Relaxed structures: P4/mmm FePt(001) on Fd-3m LaRh2(100)

4 cells of FePt(001) on 1 of LaRh2(100), with [010] along [011]; the film is strained by −1.1% and −1.1% in the plane and +1.2% along its normal. The learned potential PET-MAD placed the film on the substrate, for up to three pairs of terminations. DFT then relaxed up to 6 Å on each side of the interface, with the rest of the substrate held and the rest of the film rigid, and the same atoms of each slab alone.

The interface (16 Fe, 7 La, 16 Pt and 14 Rh atoms), relaxed in r2SCAN+rVV10:
53
Lattice="5.3938 0 0 0 5.3938 0 0 0 40.32" pbc="T T F"
La 5.388 2.683 6.6
Rh 2.696 1.275 7.477
Rh 2.699 4.1 7.468
La 5.389 5.382 8.467
Rh 1.351 2.692 9.286
Rh 4.042 2.69 9.287
La 2.695 5.392 10.317
Rh 0.001 1.346 11.215
Rh 0.001 4.036 11.22
La 2.697 2.697 12.184
Rh 1.348 0 13.137
Rh 4.045 0 13.137
La 0 2.694 14.102
Rh 2.697 1.35 15.041
Rh 2.697 4.043 15.041
La 5.392 5.393 15.963
Rh 1.365 2.697 16.943
Rh 4.027 2.697 16.945
La 2.696 0.004 17.95
Rh 0 1.371 18.843
Rh 0 4.028 18.84
Fe 1.407 2.702 20.516
Fe 3.987 2.702 20.516
Fe 1.341 0.004 20.643
Fe 4.054 0.004 20.643
Pt 2.697 1.362 22.413
Pt 2.697 4.043 22.413
Pt 0 1.365 22.47
Pt 0 4.039 22.471
Fe 1.361 0.004 24.32
Fe 4.033 0.004 24.32
Fe 1.366 2.703 24.331
Fe 4.029 2.703 24.332
Pt 0 1.354 26.199
Pt 2.697 1.354 26.199
Pt 0 4.051 26.199
Pt 2.697 4.051 26.199
Fe 1.349 0.005 28.076
Fe 4.046 0.005 28.076
Fe 1.349 2.702 28.076
Fe 4.046 2.702 28.076
Pt 0 1.354 29.953
Pt 2.697 1.354 29.953
Pt 0 4.051 29.953
Pt 2.697 4.051 29.953
Fe 1.349 0.005 31.83
Fe 4.046 0.005 31.83
Fe 1.349 2.702 31.83
Fe 4.046 2.702 31.83
Pt 0 1.354 33.708
Pt 2.697 1.354 33.708
Pt 0 4.051 33.708
Pt 2.697 4.051 33.708

The strained slab of P4/mmm FePt(001) alone (16 Fe and 16 Pt atoms), relaxed in r2SCAN+rVV10:
32
Lattice="5.3938 0 0 0 5.3938 0 0 0 26.88" pbc="T T F"
Fe 1.352 0.005 6.884
Fe 4.049 0.005 6.884
Fe 1.351 2.702 6.884
Fe 4.048 2.702 6.884
Pt 0.003 1.354 8.736
Pt 2.7 1.354 8.736
Pt 0.003 4.051 8.736
Pt 2.7 4.051 8.736
Fe 1.351 0.006 10.628
Fe 4.048 0.006 10.628
Fe 1.352 2.702 10.628
Fe 4.048 2.702 10.628
Pt 0.003 1.354 12.501
Pt 2.7 1.354 12.501
Pt 0.003 4.051 12.501
Pt 2.7 4.051 12.501
Fe 1.351 0.006 14.379
Fe 4.048 0.006 14.379
Fe 1.351 2.703 14.379
Fe 4.048 2.703 14.379
Pt 0.003 1.354 16.256
Pt 2.7 1.354 16.256
Pt 0.003 4.051 16.256
Pt 2.7 4.051 16.256
Fe 1.351 0.006 18.133
Fe 4.048 0.006 18.133
Fe 1.351 2.703 18.133
Fe 4.048 2.703 18.133
Pt 0.003 1.354 20.01
Pt 2.7 1.354 20.01
Pt 0.003 4.051 20.01
Pt 2.7 4.051 20.01

The interface (16 Fe, 7 La, 16 Pt and 14 Rh atoms), relaxed in r2SCAN+rVV10:
53
Lattice="5.3938 0 0 0 5.3938 0 0 0 40.32" pbc="T T F"
Rh 2.698 1.316 6.871
Rh 2.697 4.061 6.866
La 5.386 0.004 7.248
Rh 1.292 2.694 8.575
Rh 4.101 2.695 8.577
La 2.692 5.391 9.463
Rh 5.391 1.316 10.444
Rh 0 4.071 10.447
La 2.695 2.696 11.368
Rh 1.348 0 12.38
Rh 4.045 0 12.38
La 0 2.697 13.333
Rh 2.698 1.349 14.276
Rh 2.697 4.047 14.277
La 0.002 0 15.209
Rh 1.304 2.698 16.18
Rh 4.087 2.698 16.183
La 2.7 0.004 16.955
Rh 5.391 1.352 18.408
Rh 5.392 4.048 18.406
La 2.692 2.702 18.475
Fe 1.315 0.003 20.249
Fe 4.076 0.003 20.249
Fe 1.142 2.701 20.527
Fe 4.25 2.7 20.525
Pt 2.696 1.338 22.135
Pt 2.696 4.064 22.135
Pt 5.392 1.323 22.334
Pt 5.392 4.079 22.334
Fe 1.389 0.004 24.141
Fe 4.002 0.004 24.141
Fe 1.381 2.701 24.118
Fe 4.01 2.701 24.118
Pt 2.695 1.352 26.009
Pt 5.392 1.352 26.009
Pt 2.695 4.049 26.009
Pt 5.392 4.049 26.009
Fe 1.347 0.004 27.886
Fe 4.044 0.004 27.886
Fe 1.347 2.701 27.886
Fe 4.044 2.701 27.886
Pt 2.695 1.352 29.764
Pt 5.392 1.352 29.764
Pt 2.695 4.049 29.764
Pt 5.392 4.049 29.764
Fe 1.347 0.004 31.641
Fe 4.044 0.004 31.641
Fe 1.347 2.701 31.641
Fe 4.044 2.701 31.641
Pt 2.695 1.352 33.518
Pt 5.392 1.352 33.518
Pt 2.695 4.049 33.518
Pt 5.392 4.049 33.518

The slab of Fd-3m LaRh2(100) alone (7 La and 14 Rh atoms), relaxed in r2SCAN+rVV10:
21
Lattice="5.3938 0 0 0 5.3938 0 0 0 25.6" pbc="T T F"
Rh 2.698 1.316 6.674
Rh 2.697 4.061 6.669
La 5.386 0.004 7.051
Rh 1.292 2.694 8.378
Rh 4.101 2.695 8.38
La 2.692 5.391 9.266
Rh 5.391 1.316 10.247
Rh 0 4.071 10.251
La 2.695 2.696 11.171
Rh 1.348 0 12.183
Rh 4.045 0 12.183
La 0 2.697 13.137
Rh 2.705 1.34 14.116
Rh 2.706 4.052 14.116
La 0.045 5.393 14.984
Rh 1.312 2.696 15.969
Rh 4.012 2.696 16.042
La 2.786 5.393 16.886
Rh 0.04 1.292 17.89
Rh 0.039 4.099 17.89
La 1.872 2.695 18.963

The interface (16 Fe, 7 La, 16 Pt and 14 Rh atoms), relaxed in r2SCAN+rVV10:
53
Lattice="5.3938 0 0 0 5.3938 0 0 0 40.96" pbc="T T F"
La 5.388 2.683 6.815
Rh 2.696 1.275 7.693
Rh 2.699 4.1 7.684
La 5.389 5.382 8.682
Rh 1.351 2.692 9.501
Rh 4.042 2.69 9.502
La 2.695 5.392 10.532
Rh 0.001 1.346 11.431
Rh 0.001 4.036 11.435
La 2.697 2.697 12.399
Rh 1.348 0 13.353
Rh 4.045 0 13.353
La 0.003 2.694 14.352
Rh 2.695 1.344 15.255
Rh 2.694 4.053 15.255
La 5.384 0 16.248
Rh 1.376 2.699 17.156
Rh 4.007 2.701 17.158
La 2.688 0.01 18.378
Rh 5.388 1.379 18.995
Rh 5.387 4.022 18.994
Pt 1.334 0.003 21.016
Pt 4.046 0.003 21.015
Pt 1.351 2.701 20.969
Pt 4.029 2.701 20.968
Fe 2.69 1.385 22.834
Fe 5.386 1.39 22.835
Fe 2.69 4.016 22.834
Fe 5.387 4.012 22.836
Pt 1.342 0.004 24.7
Pt 4.037 0.004 24.7
Pt 1.343 2.701 24.729
Pt 4.037 2.701 24.729
Fe 2.689 1.353 26.587
Fe 5.386 1.353 26.587
Fe 2.689 4.049 26.587
Fe 5.386 4.049 26.587
Pt 1.341 0.004 28.465
Pt 4.038 0.004 28.465
Pt 1.341 2.701 28.465
Pt 4.038 2.701 28.465
Fe 2.689 1.353 30.342
Fe 5.386 1.353 30.342
Fe 2.689 4.049 30.342
Fe 5.386 4.049 30.342
Pt 1.341 0.004 32.219
Pt 4.038 0.004 32.219
Pt 1.341 2.701 32.219
Pt 4.038 2.701 32.219
Fe 2.689 1.353 34.096
Fe 5.386 1.353 34.096
Fe 2.689 4.049 34.096
Fe 5.386 4.049 34.096

The strained slab of P4/mmm FePt(001) alone (16 Fe and 16 Pt atoms), relaxed in r2SCAN+rVV10:
32
Lattice="5.3938 0 0 0 5.3938 0 0 0 26.88" pbc="T T F"
Pt 1.338 0.006 6.936
Pt 4.035 0.006 6.936
Pt 1.338 2.703 6.936
Pt 4.035 2.703 6.936
Fe 2.686 1.355 8.728
Fe 5.383 1.355 8.728
Fe 2.686 4.052 8.728
Fe 5.383 4.052 8.728
Pt 1.338 0.006 10.634
Pt 4.035 0.006 10.634
Pt 1.338 2.703 10.634
Pt 4.035 2.703 10.634
Fe 2.687 1.355 12.501
Fe 5.383 1.355 12.501
Fe 2.687 4.051 12.501
Fe 5.383 4.051 12.501
Pt 1.338 0.006 14.379
Pt 4.035 0.006 14.379
Pt 1.338 2.703 14.379
Pt 4.035 2.703 14.379
Fe 2.687 1.355 16.256
Fe 5.383 1.355 16.256
Fe 2.687 4.051 16.256
Fe 5.383 4.051 16.256
Pt 1.338 0.006 18.133
Pt 4.035 0.006 18.133
Pt 1.338 2.703 18.133
Pt 4.035 2.703 18.133
Fe 2.687 1.355 20.01
Fe 5.383 1.355 20.01
Fe 2.687 4.051 20.01
Fe 5.383 4.051 20.01
